Relaxed structures: La0.5Bi0.5Al0.25Sc0.75O3/NaNbO3 on NaNbO3(001)

Each layer is strained to the substrate's lattice, and an alloy is one ordered cell. In a superlattice, the layers' middles were held while the interfaces relaxed.

Bulk La0.5Bi0.5Al0.25Sc0.75O3, strained in its (001) plane, started from a⁻a⁻c⁻ tilts (La0.5Bi0.5Al0.25Sc0.75O3), relaxed in r2SCAN:
{"group": "P-1", "cell": {"a": 5.492, "b": 5.492, "c": 8.241, "alpha": 90.3, "beta": 90.92, "gamma": 90.0}, "sites": [["Al", "1a", 0, 0, 0], ["Bi", "2i", 0.4554, 0.9986, 0.2355], ["La", "2i", 0.0136, 0.4863, 0.2456], ["O", "2i", 0.0335, 0.9263, 0.2371], ["O", "2i", 0.1831, 0.6838, 0.5337], ["O", "2i", 0.2146, 0.7373, 0.9624], ["O", "2i", 0.2581, 0.2178, 0.0392], ["O", "2i", 0.3043, 0.1942, 0.4446], ["O", "2i", 0.4857, 0.58, 0.2491], ["Sc", "1b", 0, 0, 0.5], ["Sc", "1e", 0.5, 0.5, 0], ["Sc", "1h", 0.5, 0.5, 0.5]]}
